Relaxed structures: Fm-3m LaSb(100) on I4/mmm NbGa3(101)

4 cells of LaSb(100) on 5 of NbGa3(101), with [01-1] along [10-1]; the film is strained by +2.5% and +2.2% in the plane and −0.4% along its normal. The learned potential PET-MAD placed the film on the substrate, for up to three pairs of terminations. DFT then relaxed up to 6 Å on each side of the interface, with the rest of the substrate held and the rest of the film rigid, and the same atoms of each slab alone.

The strained slab of Fm-3m LaSb(100) alone (16 La and 16 Sb atoms), relaxed in r2SCAN+rVV10:
32
Lattice="0 9.476 0 -9.4473 4.738 0 0 0 23.04" pbc="T T F"
Sb -3.78 3.694 6.617
Sb -8.504 8.432 6.617
Sb -3.78 8.432 6.617
Sb -8.503 13.171 6.616
La -1.418 1.326 6.758
La -6.142 6.063 6.758
La -1.419 6.064 6.758
La -6.142 10.801 6.758
Sb -1.417 1.324 9.921
La -3.778 3.693 9.875
Sb -6.141 6.062 9.921
Sb -1.417 6.062 9.921
La -8.501 8.431 9.875
La -3.778 8.431 9.875
Sb -6.14 10.8 9.921
La -8.501 13.169 9.875
Sb -3.782 3.686 13.123
Sb -8.506 8.424 13.123
Sb -3.782 8.424 13.123
Sb -8.506 13.162 13.123
La -1.409 1.318 13.173
La -6.133 6.056 13.173
La -1.409 6.056 13.173
La -6.133 10.794 13.173
La -3.773 3.693 16.258
La -8.497 8.431 16.258
La -3.773 8.431 16.258
La -8.497 13.169 16.258
Sb -1.417 1.318 16.425
Sb -6.141 6.056 16.425
Sb -1.417 6.056 16.425
Sb -6.141 10.794 16.425

The interface (60 Ga, 16 La, 20 Nb and 16 Sb atoms), relaxed in r2SCAN+rVV10:
112
Lattice="0 9.476 0 -9.4473 4.738 0 0 0 38.4" pbc="T T F"
Ga 0.001 0.602 6.714
Ga -5.668 5.34 6.714
Ga -1.889 5.34 6.714
Ga -7.557 10.077 6.714
Ga -3.778 10.077 6.714
Nb -3.777 3.519 7.652
Nb -9.446 8.257 7.652
Nb -5.667 8.257 7.652
Nb -1.888 8.257 7.652
Nb -7.556 12.995 7.652
Ga -1.887 1.581 8.211
Ga -7.555 6.319 8.211
Ga -3.776 6.319 8.211
Ga -9.445 11.057 8.211
Ga -5.666 11.057 8.211
Ga -5.666 4.323 9.307
Ga -1.887 4.323 9.307
Ga -7.555 9.061 9.307
Ga -3.776 9.061 9.307
Ga -9.445 13.799 9.307
Ga -3.779 2.233 10.134
Ga 0 2.233 10.134
Ga -5.668 6.971 10.134
Ga -1.889 6.971 10.134
Ga -7.558 11.709 10.134
Nb -7.558 4.956 11.074
Nb -3.779 4.956 11.074
Nb 0 4.956 11.074
Nb -5.669 9.694 11.074
Nb -1.89 9.694 11.074
Ga -5.668 2.963 11.898
Ga -1.889 2.963 11.898
Ga -7.558 7.701 11.898
Ga -3.779 7.701 11.898
Ga 0 7.701 11.898
Ga 0 0.971 12.764
Ga -5.668 5.708 12.764
Ga -1.889 5.708 12.764
Ga -7.558 10.446 12.764
Ga -3.779 10.446 12.764
Ga -3.779 3.716 13.63
Ga 0 3.716 13.63
Ga -5.668 8.454 13.63
Ga -1.889 8.454 13.63
Ga -7.558 13.192 13.63
Nb -1.886 1.728 14.515
Nb -7.558 6.47 14.501
Nb -3.771 6.468 14.495
Nb -0.003 6.458 14.5
Nb -5.673 11.211 14.495
Ga -5.644 4.461 15.367
Ga -1.884 4.46 15.39
Ga -7.582 9.195 15.374
Ga -3.789 9.204 15.363
Ga -9.442 13.936 15.37
Ga -5.651 7.189 16.241
Ga -7.581 11.919 16.249
Ga -3.79 2.478 16.253
Ga -9.443 7.215 16.257
Ga -1.881 7.168 16.262
Ga -7.534 5.203 17.037
Ga -1.899 9.919 17.036
Ga -5.692 9.949 17.054
Ga -3.776 5.204 17.165
Ga 0 5.2 17.209
Nb -3.768 7.959 17.928
Nb -5.725 3.216 17.962
Nb -1.899 3.175 18.023
Nb -7.509 7.919 17.983
Nb 0 7.946 17.965
Ga -9.427 6.078 18.835
Ga -1.895 6.002 18.852
Ga -5.54 6.075 18.897
Ga -7.619 10.769 18.881
Ga -3.852 10.834 18.857
Ga -7.527 4.591 19.626
Ga -5.657 9.164 19.638
Ga -1.915 9.353 19.615
Ga -3.845 3.966 19.733
Ga -9.394 8.623 19.758
La -6.784 7.192 21.939
La -1.997 7.26 21.877
La -6.669 11.943 21.893
La -1.972 2.411 21.951
Sb -8.998 4.826 22.039
Sb -4.311 4.876 22.124
Sb -9.112 9.626 22.131
Sb -4.448 9.582 22.063
Sb -1.993 2.443 25.22
La -9.066 4.819 25.244
Sb -6.714 7.197 25.22
Sb -1.993 7.21 25.208
La -4.372 9.562 25.25
Sb -6.719 11.938 25.212
La -4.345 4.83 25.261
La -9.086 9.575 25.262
La -1.988 2.457 28.502
Sb -9.085 4.825 28.453
Sb -4.361 4.825 28.453
La -6.712 7.195 28.502
La -1.988 7.195 28.502
Sb -9.085 9.563 28.453
Sb -4.361 9.563 28.453
La -6.712 11.933 28.502
La -9.076 4.832 31.587
La -4.352 4.832 31.587
La -9.076 9.57 31.587
La -4.352 9.57 31.587
Sb -1.996 2.457 31.755
Sb -6.72 7.195 31.755
Sb -1.996 7.195 31.755
Sb -6.72 11.933 31.755
